Relaxed crystal structures

Ba2AuP (R-3m), relaxed in r2SCAN:
{"group": "R-3m", "cell": {"a": 4.707, "c": 23.021}, "sites": [["Ba", "6c", 0, 0, 0.2603], ["Au", "3b", 0, 0, 0.5], ["P", "3a", 0, 0, 0]]}

Sr2AuP (R-3m), relaxed in r2SCAN:
{"group": "R-3m", "cell": {"a": 4.517, "c": 21.375}, "sites": [["Sr", "6c", 0, 0, 0.2618], ["Au", "3b", 0, 0, 0.5], ["P", "3a", 0, 0, 0]]}

Ba2AuP (Fd-3m), relaxed in r2SCAN:
{"group": "Fd-3m", "origin": 2, "cell": {"a": 13.301}, "sites": [["Ba", "32e", 0.2398, 0.2398, 0.2398], ["Au", "16d", 0.5, 0.5, 0.5], ["P", "16c", 0, 0, 0]]}

Ba2AuP (Cmcm), relaxed in r2SCAN:
{"group": "Cmcm", "cell": {"a": 7.942, "b": 11.314, "c": 5.483}, "sites": [["Ba", "8g", 0.2318, 0.1234, 0.25], ["Au", "4c", 0, 0.3941, 0.25], ["P", "4c", 0, 0.8512, 0.25]]}

Sr2AuP (P21/m), relaxed in r2SCAN:
{"group": "P2_1/m", "cell": {"a": 7.793, "b": 4.939, "c": 6.329, "beta": 110.01}, "sites": [["Sr", "2e", 0.3782, 0.25, 0.2173], ["Sr", "2e", 0.8789, 0.25, 0.3212], ["Au", "2e", 0.0507, 0.75, 0.1318], ["P", "2e", 0.6654, 0.75, 0.3113]]}

Ba2AuP (P21/m), relaxed in r2SCAN:
{"group": "P2_1/m", "cell": {"a": 8.151, "b": 4.694, "c": 8.62, "beta": 111.65}, "sites": [["Ba", "2e", 0.8523, 0.25, 0.2786], ["Ba", "2e", 0.3248, 0.75, 0.3032], ["Au", "2e", 0.1015, 0.25, 0.004], ["P", "2e", 0.2567, 0.25, 0.5264]]}

Ra2AuAs (Fm-3m), relaxed in r2SCAN:
{"group": "Fm-3m", "cell": {"a": 8.193}, "sites": [["Ra", "8c", 0.25, 0.25, 0.25], ["Au", "4a", 0, 0, 0], ["As", "4b", 0.5, 0.5, 0.5]]}

Ba2AuP (I41/amd), relaxed in r2SCAN:
{"group": "I4_1/amd", "origin": 1, "cell": {"a": 6.634, "c": 13.388}, "sites": [["Ba", "8e", 0, 0, 0.2334], ["Au", "4b", 0, 0, 0.5], ["P", "4a", 0, 0, 0]]}

Ra2AuP (R-3m), relaxed in r2SCAN:
{"group": "R-3m", "cell": {"a": 4.827, "c": 23.602}, "sites": [["Ra", "6c", 0, 0, 0.2592], ["Au", "3b", 0, 0, 0.5], ["P", "3a", 0, 0, 0]]}

Ba2AuP (P63/mmc), relaxed in r2SCAN:
{"group": "P6_3/mmc", "cell": {"a": 4.655, "c": 15.827}, "sites": [["Ba", "4f", "1/3", "2/3", 0.1076], ["Au", "2d", "1/3", "2/3", 0.75], ["P", "2a", 0, 0, 0]]}

Ba2AuN (P63/mmc), relaxed in r2SCAN:
{"group": "P6_3/mmc", "cell": {"a": 4.064, "c": 15.828}, "sites": [["Ba", "4f", "1/3", "2/3", 0.0941], ["Au", "2d", "1/3", "2/3", 0.75], ["N", "2a", 0, 0, 0]]}
